Relaxed structures: Pm-3n V3Si(100) on P-3m1 TiTe2(0001)

3 cells of V3Si(100) on 5 of TiTe2(0001), with [011] along [1-100]; the film is strained by −0.9% and −4.6% in the plane and +2.2% along its normal. The learned potential PET-MAD placed the film on the substrate, for up to three pairs of terminations. DFT then relaxed up to 6 Å on each side of the interface, with the rest of the substrate held and the rest of the film rigid, and the same atoms of each slab alone.

The interface (15 Si, 20 Te, 10 Ti and 45 V atoms), relaxed in r2SCAN+rVV10:
90
Lattice="0 6.5512 0 -9.4558 -3.2756 0 0 0 35.84" pbc="T T F"
Te -7.571 -2.188 6.829
Te -5.68 1.087 6.829
Te -1.898 1.087 6.829
Te -3.789 4.363 6.829
Te -0.006 4.363 6.829
Ti -7.576 -0.014 8.546
Ti -3.793 -0.014 8.546
Ti -5.684 3.262 8.546
Ti -1.902 3.262 8.546
Ti -0.011 6.538 8.546
Te -5.681 -1.093 10.254
Te -7.572 2.182 10.254
Te -3.79 2.182 10.254
Te -0.007 2.182 10.254
Te -1.899 5.458 10.254
Te -3.853 4.356 13.318
Te -1.857 1.035 13.368
Te -9.384 1.113 13.466
Te -5.74 1.122 13.526
Te -7.572 -2.133 13.642
Ti -1.945 3.273 14.873
Ti -3.75 -0.032 15.008
Ti -5.595 3.325 15.19
Ti -0.119 6.507 15.187
Ti -7.604 0.089 15.292
Te -3.655 2.093 16.694
Te -2.027 5.13 16.768
Te -7.543 2.425 16.936
Te -5.554 -0.811 17.038
Te -0.105 2.135 16.953
V -1.81 0.607 18.311
V -7.865 0.214 18.378
V -5.279 3.413 18.351
V -9.007 -2.178 19.622
V -4.219 -0.655 19.614
V -1.019 2.723 19.646
V -2.693 4.464 19.606
Si -3.455 1.932 19.704
V -7.307 2.626 19.656
Si -0.254 5.187 19.67
Si -6.628 -1.465 19.818
V -5.784 0.991 19.766
V -1.897 0.254 20.726
V -8.155 0.23 20.77
V -5.003 3.512 20.764
V -4.188 1.069 22.021
Si -6.586 1.87 22.041
Si -0.297 1.876 21.998
V -8.992 2.69 22.007
V -2.669 2.707 22.015
V -1.041 4.366 21.99
Si -3.441 5.155 22.026
V -7.371 -2.233 22.059
V -5.824 -0.594 22.052
V -8.176 0.234 23.205
V -1.852 0.247 23.186
V -5.014 3.506 23.204
V -8.981 -2.217 24.405
Si -6.59 -1.401 24.405
V -4.202 -0.585 24.404
V -5.829 1.059 24.405
Si -3.438 1.875 24.405
V -7.354 2.69 24.404
V -1.05 2.69 24.404
V -2.677 4.334 24.405
Si -0.286 5.151 24.405
V -8.167 0.235 25.601
V -1.863 0.235 25.601
V -5.015 3.511 25.601
Si -6.593 1.873 26.73
Si -0.289 1.873 26.73
Si -3.441 5.149 26.73
V -7.363 -2.229 26.753
V -5.822 -0.573 26.759
V -4.211 1.047 26.753
V -8.974 2.703 26.759
V -2.671 2.703 26.759
V -1.059 4.322 26.753
V -8.169 0.239 28.031
V -1.865 0.239 28.031
V -5.017 3.514 28.031
V -9.047 -2.135 29.048
V -4.143 -0.673 29.046
V -5.895 1.141 29.048
V -7.295 2.603 29.046
V -0.992 2.603 29.046
V -2.743 4.417 29.048
Si -6.596 -1.4 29.067
Si -3.444 1.875 29.067
Si -0.292 5.151 29.067

The strained slab of Pm-3n V3Si(100) alone (15 Si and 45 V atoms), relaxed in r2SCAN+rVV10:
60
Lattice="0 6.5512 0 -9.4558 -3.2756 0 0 0 24" pbc="T T F"
V -8.171 0.246 6.697
V -1.867 0.246 6.697
V -5.019 3.522 6.697
Si -6.595 -1.391 7.84
Si -3.443 1.884 7.84
Si -0.291 5.16 7.84
V -9.012 -2.188 7.893
V -4.177 -0.595 7.888
V -5.861 1.087 7.893
V -7.329 2.68 7.888
V -1.025 2.68 7.888
V -2.708 4.363 7.893
V -8.171 0.247 8.931
V -1.867 0.247 8.931
V -5.019 3.522 8.931
V -7.356 -2.204 10.201
V -5.834 -0.579 10.202
V -4.204 1.072 10.201
Si -6.595 1.884 10.234
Si -0.291 1.884 10.234
V -8.986 2.696 10.202
V -2.682 2.696 10.202
V -1.052 4.348 10.201
Si -3.443 5.16 10.234
V -8.171 0.247 11.404
V -1.867 0.247 11.404
V -5.019 3.522 11.404
V -8.985 -2.207 12.594
Si -6.594 -1.39 12.594
V -4.205 -0.575 12.593
V -5.833 1.069 12.594
Si -3.442 1.885 12.594
V -7.357 2.7 12.593
V -1.054 2.7 12.593
V -2.681 4.345 12.594
Si -0.29 5.161 12.594
V -8.171 0.245 13.79
V -1.867 0.245 13.79
V -5.019 3.521 13.79
V -7.367 -2.218 14.942
V -5.826 -0.562 14.948
V -4.215 1.057 14.942
Si -6.597 1.884 14.919
Si -0.293 1.884 14.919
V -8.978 2.713 14.948
V -2.674 2.713 14.948
V -1.063 4.333 14.942
Si -3.445 5.159 14.919
V -8.173 0.249 16.22
V -1.869 0.249 16.22
V -5.021 3.525 16.22
V -9.051 -2.124 17.237
V -4.147 -0.662 17.235
V -5.899 1.151 17.237
V -7.299 2.613 17.235
V -0.995 2.613 17.235
V -2.747 4.427 17.237
Si -6.6 -1.39 17.256
Si -3.448 1.886 17.256
Si -0.296 5.161 17.256

The interface (15 Si, 20 Te, 10 Ti and 45 V atoms), relaxed in r2SCAN+rVV10:
90
Lattice="0 6.5512 0 -9.4558 -3.2756 0 0 0 36" pbc="T T F"
Te -7.571 -2.188 6.538
Te -5.68 1.087 6.538
Te -1.898 1.087 6.538
Te -3.789 4.363 6.538
Te -0.006 4.363 6.538
Ti -7.576 -0.014 8.255
Ti -3.793 -0.014 8.255
Ti -5.684 3.262 8.255
Ti -1.902 3.262 8.255
Ti -0.011 6.538 8.255
Te -5.681 -1.093 9.963
Te -7.572 2.182 9.963
Te -3.79 2.182 9.963
Te -0.007 2.182 9.963
Te -1.899 5.458 9.963
Te -7.502 -2.21 13.147
Te -5.65 1.083 13.11
Te -3.736 4.399 13.094
Te -9.314 1.064 13.218
Te -1.792 1.095 13.225
Ti -3.821 0.043 14.768
Ti -9.299 3.226 14.847
Ti -5.591 3.273 14.783
Ti -1.863 3.347 14.757
Ti -7.379 -0.112 14.891
Te -9.422 -1.101 16.53
Te -3.689 2.263 16.469
Te -1.895 5.531 16.516
Te -5.463 -1.179 16.63
Te -7.468 2.082 16.603
V -4.851 3.433 18.744
V -8.019 0.172 18.921
V -3.336 5.104 19.01
V -1.683 0.156 19.056
V -0.2 1.81 19.146
V -6.505 1.852 19.133
Si -7.302 -2.3 19.193
Si -4.104 0.991 19.151
Si -0.958 4.235 19.195
V -5.716 -0.63 20.024
V -8.858 2.603 20.104
V -2.539 2.616 20.09
Si -4.12 4.255 21.327
V -8.022 -1.49 21.432
V -3.348 0.156 21.396
Si -7.269 0.965 21.387
Si -0.964 0.974 21.426
V -4.877 1.782 21.405
V -6.491 3.43 21.412
V -0.193 3.429 21.44
V -1.728 5.062 21.426
V -5.681 -0.662 22.534
V -8.825 2.614 22.572
V -2.543 2.621 22.555
V -8.003 0.16 23.749
V -4.854 3.438 23.734
Si -7.252 -2.301 23.778
V -1.717 0.157 23.75
Si -4.108 0.969 23.767
V -6.497 1.789 23.756
V -0.199 1.79 23.762
Si -0.955 4.248 23.779
V -3.362 5.06 23.753
V -5.683 -0.665 24.958
V -8.834 2.61 24.958
V -2.53 2.61 24.958
V -8.026 -1.484 26.144
V -3.337 0.153 26.142
Si -7.258 0.973 26.13
Si -0.954 0.973 26.13
V -4.874 1.791 26.144
V -6.489 3.428 26.142
V -0.185 3.428 26.142
Si -4.106 4.249 26.13
V -1.722 5.067 26.144
V -5.682 -0.667 27.413
V -8.834 2.609 27.413
V -2.53 2.609 27.413
Si -7.259 -2.304 28.504
V -7.992 0.195 28.483
V -1.688 0.195 28.483
Si -4.107 0.972 28.504
V -6.526 1.747 28.494
V -0.222 1.747 28.494
V -4.84 3.47 28.483
Si -0.955 4.248 28.504
V -3.374 5.023 28.494
V -5.686 -0.664 29.637
V -8.838 2.611 29.637
V -2.534 2.611 29.637

The strained slab of Pm-3n V3Si(100) alone (15 Si and 45 V atoms), relaxed in r2SCAN+rVV10:
60
Lattice="0 6.5512 0 -9.4558 -3.2756 0 0 0 24" pbc="T T F"
Si -7.196 -2.293 6.637
Si -4.041 0.979 6.64
Si -0.886 4.251 6.637
V -8.003 0.088 6.804
V -1.706 0.078 6.802
V -6.376 1.881 6.803
V -0.079 1.87 6.804
V -4.864 3.351 6.807
V -3.219 5.158 6.807
V -5.619 -0.657 7.677
V -8.769 2.617 7.676
V -2.464 2.616 7.677
V -7.958 -1.481 9.017
V -3.28 0.167 9.021
V -4.803 1.791 9.02
V -6.433 3.444 9.016
V -0.125 3.439 9.017
Si -4.042 4.255 9.05
V -1.65 5.065 9.016
Si -7.192 0.981 9.051
Si -0.891 0.978 9.051
V -5.617 -0.658 10.192
V -8.769 2.617 10.194
V -2.466 2.616 10.192
Si -7.194 -2.296 11.383
V -7.95 0.155 11.378
V -1.647 0.154 11.375
Si -4.042 0.979 11.386
V -6.437 1.805 11.376
V -0.133 1.804 11.378
V -4.798 3.431 11.377
Si -0.89 4.254 11.383
V -3.285 5.079 11.377
V -5.618 -0.658 12.578
V -8.77 2.617 12.578
V -2.466 2.617 12.578
V -7.962 -1.477 13.764
V -3.273 0.16 13.762
Si -7.193 0.98 13.75
Si -0.889 0.981 13.75
V -4.81 1.798 13.764
V -6.425 3.435 13.762
V -0.121 3.435 13.762
Si -4.041 4.256 13.75
V -1.658 5.074 13.764
V -5.618 -0.66 15.033
V -8.77 2.616 15.033
V -2.466 2.616 15.033
Si -7.195 -2.296 16.124
V -7.928 0.202 16.103
V -1.624 0.202 16.103
Si -4.043 0.979 16.124
V -6.462 1.755 16.113
V -0.158 1.755 16.113
V -4.776 3.477 16.103
Si -0.891 4.255 16.124
V -3.31 5.03 16.113
V -5.621 -0.657 17.257
V -8.773 2.618 17.257
V -2.469 2.619 17.257
